Relaxed structures: P63/mmc K3As(10-10) on Fm-3m K2PtCl6(111)

2 cells of K3As(10-10) on 3 of K2PtCl6(111), with [1-21-3] along [1-21]; the film is strained by +2.8% and +0.8% in the plane and −0.9% along its normal. The learned potential PET-MAD placed the film on the substrate, for up to three pairs of terminations. DFT then relaxed up to 6 Å on each side of the interface, with the rest of the substrate held and the rest of the film rigid, and the same atoms of each slab alone.

The strained slab of P63/mmc K3As(10-10) alone (20 As and 60 K atoms), relaxed in r2SCAN+rVV10:
80
Lattice="0 11.8332 0 -10.2478 -5.9166 0 0 0 38.4" pbc="T T F"
K -9.51 2.404 6.829
K -4.385 5.366 6.828
K -5.287 1.011 8.421
K -0.175 3.961 8.41
K -8.575 6.733 8.448
K -3.482 9.679 8.445
As -6.944 3.862 8.588
As -1.821 6.822 8.587
As -6.939 -2.067 10.082
As -1.824 0.902 10.091
K -8.641 0.866 10.187
K -3.508 3.836 10.192
K -5.246 6.845 10.2
K -0.126 9.811 10.182
K -9.506 -3.519 11.753
K -4.386 -0.557 11.757
K -6.944 3.874 11.854
K -1.826 6.843 11.852
K -7.807 -0.535 13.439
As -9.502 2.394 13.395
K -2.683 2.423 13.439
As -4.378 5.353 13.395
K -6.074 8.281 13.436
K -0.95 11.239 13.436
As -9.5 -3.522 15.126
As -4.376 -0.564 15.126
K -6.079 2.36 15.077
K -0.955 5.318 15.077
K -7.804 5.384 15.079
K -2.68 8.343 15.079
K -6.942 -2.039 16.745
K -1.818 0.919 16.745
K -9.503 2.396 16.71
K -4.379 5.355 16.71
As -6.94 3.873 18.333
As -1.816 6.832 18.333
K -5.245 0.944 18.377
K -0.121 3.902 18.377
K -8.636 6.802 18.375
K -3.513 9.76 18.375
K -8.641 0.881 20.016
K -3.517 3.839 20.016
K -5.242 6.863 20.017
K -0.118 9.822 20.017
As -6.938 -2.043 20.064
As -1.814 0.916 20.064
K -6.941 3.875 21.648
K -1.817 6.834 21.648
K -9.504 -3.518 21.683
K -4.38 -0.56 21.683
K -7.807 -0.535 23.315
As -9.502 2.394 23.271
K -2.683 2.423 23.315
As -4.378 5.353 23.271
K -6.074 8.281 23.313
K -0.95 11.239 23.313
As -9.5 -3.522 25.002
As -4.376 -0.564 25.002
K -6.079 2.36 24.954
K -0.955 5.318 24.954
K -7.804 5.384 24.955
K -2.68 8.343 24.955
K -6.937 -2.049 26.543
K -1.813 0.909 26.543
K -9.506 2.394 26.634
K -4.383 5.352 26.634
K -5.255 0.935 28.209
K -0.132 3.893 28.209
K -8.631 6.801 28.209
K -3.507 9.76 28.209
As -6.947 3.864 28.318
As -1.823 6.822 28.318
As -6.94 -2.05 29.803
As -1.816 0.909 29.803
K -8.602 0.808 29.951
K -3.479 3.766 29.951
K -5.277 6.93 29.962
K -0.153 9.888 29.962
K -9.502 -3.516 31.572
K -4.378 -0.558 31.572
